Relaxed structures: Sc8Si

In Sc8Si, a fraction x of the Sc atoms was replaced by Zr. Every composition used one cell of 9 atoms with 8 of these sites, and the atoms and the lattice relaxed.

ZrSc7Si (Fmm2), relaxed in PBEsol:
{"group": "Fmm2", "cell": {"a": 4.205, "b": 13.711, "c": 13.479}, "sites": [["Sc", "4a", 0, 0, 0.66], ["Sc", "8c", 0, 0.1532, 0.4983], ["Sc", "8c", 0, 0.1607, 0.8351], ["Sc", "8c", 0, 0.1643, 0.1664], ["Si", "4a", 0, 0, 0.9983], ["Zr", "4a", 0, 0, 0.3422]]}

ZrSc7Si (Fmm2), relaxed in HSE06:
{"group": "Fmm2", "cell": {"a": 4.219, "b": 14.065, "c": 13.836}, "sites": [["Sc", "4a", 0, 0, 0.6624], ["Sc", "8c", 0, 0.1522, 0.4982], ["Sc", "8c", 0, 0.1598, 0.8351], ["Sc", "8c", 0, 0.1636, 0.1675], ["Si", "4a", 0, 0, 0.9964], ["Zr", "4a", 0, 0, 0.3395]]}

Zr5Sc3Si (Fmm2), relaxed in PBEsol:
{"group": "Fmm2", "cell": {"a": 4.153, "b": 13.436, "c": 13.577}, "sites": [["Sc", "4a", 0, 0, 0.3427], ["Sc", "8c", 0, 0.163, 0.1627], ["Si", "4a", 0, 0, 0.0028], ["Zr", "4a", 0, 0, 0.6583], ["Zr", "8c", 0, 0.157, 0.498], ["Zr", "8c", 0, 0.167, 0.8375]]}

Zr5Sc3Si (Fmm2), relaxed in HSE06:
{"group": "Fmm2", "cell": {"a": 4.214, "b": 13.655, "c": 13.77}, "sites": [["Sc", "4a", 0, 0, 0.3428], ["Sc", "8c", 0, 0.1621, 0.1635], ["Si", "4a", 0, 0, 0.0031], ["Zr", "4a", 0, 0, 0.6561], ["Zr", "8c", 0, 0.1591, 0.498], ["Zr", "8c", 0, 0.168, 0.8375]]}

Zr6Sc2Si (Immm), relaxed in PBEsol:
{"group": "Immm", "cell": {"a": 4.187, "b": 9.458, "c": 9.569}, "sites": [["Sc", "4g", 0, 0.3283, 0], ["Si", "2a", 0, 0, 0], ["Zr", "4i", 0, 0, 0.3218], ["Zr", "8l", 0, 0.3416, 0.3422]]}

Zr6Sc2Si (Immm), relaxed in HSE06:
{"group": "Immm", "cell": {"a": 4.254, "b": 9.604, "c": 9.662}, "sites": [["Sc", "4g", 0, 0.3274, 0], ["Si", "2a", 0, 0, 0], ["Zr", "4i", 0, 0, 0.3225], ["Zr", "8l", 0, 0.3413, 0.3408]]}

Zr8Si (I4/mmm), relaxed in PBEsol:
{"group": "I4/mmm", "cell": {"a": 9.476, "c": 4.19}, "sites": [["Si", "2a", 0, 0, 0], ["Zr", "8h", 0.158, 0.158, 0.5], ["Zr", "8i", 0, 0.3281, 0]]}

Zr8Si (I4/mmm), relaxed in HSE06:
{"group": "I4/mmm", "cell": {"a": 9.541, "c": 4.286}, "sites": [["Si", "2a", 0, 0, 0], ["Zr", "8h", 0.1583, 0.1583, 0.5], ["Zr", "8i", 0, 0.3281, 0]]}
